Relaxed crystal structures

La2Ni2I (P63/mmc), relaxed in r2SCAN:
{"group": "P6_3/mmc", "cell": {"a": 4.123, "c": 17.788}, "sites": [["La", "4f", "1/3", "2/3", 0.1465], ["Ni", "2b", 0, 0, 0.25], ["Ni", "2d", "1/3", "2/3", 0.75], ["I", "2a", 0, 0, 0]]}

La2Ni2I (C2/m), relaxed in r2SCAN:
{"group": "C2/m", "cell": {"a": 7.342, "b": 4.103, "c": 9.776, "beta": 115.98}, "sites": [["La", "4i", 0.1655, 0, 0.2038], ["Ni", "4i", 0.3386, 0, 0.0038], ["I", "2c", 0, 0, 0.5]]}

La2Rh3 (Cmce), relaxed in r2SCAN:
{"group": "Cmce", "cell": {"a": 5.607, "b": 9.627, "c": 7.879}, "sites": [["La", "8f", 0, 0.1542, 0.3998], ["Rh", "4a", 0, 0, 0], ["Rh", "8e", 0.25, 0.3915, 0.25]]}

La2Pd2I (C2/m), relaxed in r2SCAN:
{"group": "C2/m", "cell": {"a": 8.167, "b": 4.238, "c": 9.817, "beta": 119.51}, "sites": [["La", "4i", 0.1637, 0, 0.2128], ["Pd", "4i", 0.3623, 0, 0.0371], ["I", "2c", 0, 0, 0.5]]}

La2Ni2I (P-6m2), relaxed in PBEsol:
{"group": "P-6m2", "cell": {"a": 4.064, "c": 8.7}, "sites": [["La", "2g", 0, 0, 0.211], ["Ni", "1c", "1/3", "2/3", 0], ["Ni", "1e", "2/3", "1/3", 0], ["I", "1d", "1/3", "2/3", 0.5]]}

La2Ni2Cl (C2/m), relaxed in r2SCAN:
{"group": "C2/m", "cell": {"a": 7.206, "b": 4.028, "c": 9.149, "beta": 117.64}, "sites": [["La", "4i", 0.1766, 0, 0.2257], ["Ni", "4i", 0.3393, 0, 0.0063], ["Cl", "2c", 0, 0, 0.5]]}

La2NiPdI (Cm), relaxed in r2SCAN:
{"group": "Cm", "cell": {"a": 7.68, "b": 4.215, "c": 9.833, "beta": 117.76}, "sites": [["La", "2a", 0.1646, 0, 0.208], ["La", "2a", 0.8368, 0, 0.7902], ["Ni", "2a", 0.3486, 0, 0.0119], ["Pd", "2a", 0.6614, 0, 0.9897], ["I", "2a", 0.0019, 0, 0.4991]]}

La2Ni2I (P-1), relaxed in r2SCAN:
{"group": "P-1", "cell": {"a": 4.138, "b": 4.201, "c": 9.023, "alpha": 100.03, "beta": 91.65, "gamma": 120.26}, "sites": [["La", "2i", 0.0745, 0.1936, 0.2043], ["Ni", "2i", 0.6614, 0.3304, 0.0021], ["I", "1f", 0.5, 0, 0.5]]}

La2Ni2I (Ama2), relaxed in PBEsol:
{"group": "Ama2", "cell": {"a": 17.339, "b": 4.111, "c": 7.012}, "sites": [["La", "8c", 0.1049, 0.0505, 0], ["Ni", "4a", 0, 0, 0.3312], ["Ni", "4a", 0, 0, 0.669], ["I", "4b", 0.25, 0.0425, 0.3368]]}

La2Ni2I (Ama2), relaxed in r2SCAN:
{"group": "Ama2", "cell": {"a": 17.62, "b": 4.196, "c": 7.132}, "sites": [["La", "8c", 0.1025, 0.0771, 0], ["Ni", "4a", 0, 0, 0.3299], ["Ni", "4a", 0, 0, 0.6698], ["I", "4b", 0.25, 0.0662, 0.3372]]}

La2CoCuI (Amm2), relaxed in r2SCAN:
{"group": "Amm2", "cell": {"a": 17.849, "b": 4.319, "c": 6.987}, "sites": [["La", "4c", 0.1441, 0, 0], ["La", "4c", 0.3556, 0, 0.0592], ["Co", "4c", 0.2496, 0, 0.3467], ["Cu", "4c", 0.2507, 0, 0.6869], ["I", "2a", 0, 0, 0.3447], ["I", "2b", 0.5, 0, 0.3975]]}

La2Ni2Br (Ama2), relaxed in PBEsol:
{"group": "Ama2", "cell": {"a": 16.687, "b": 4.086, "c": 6.932}, "sites": [["La", "8c", 0.1096, 0.058, 0], ["Ni", "4a", 0, 0, 0.3306], ["Ni", "4a", 0, 0, 0.6692], ["Br", "4b", 0.25, 0.0496, 0.3375]]}

LaRh3B (Pm-3m), relaxed in PBEsol:
{"group": "Pm-3m", "cell": {"a": 4.223}, "sites": [["La", "1a", 0, 0, 0], ["Rh", "3c", 0, 0.5, 0.5], ["B", "1b", 0.5, 0.5, 0.5]]}
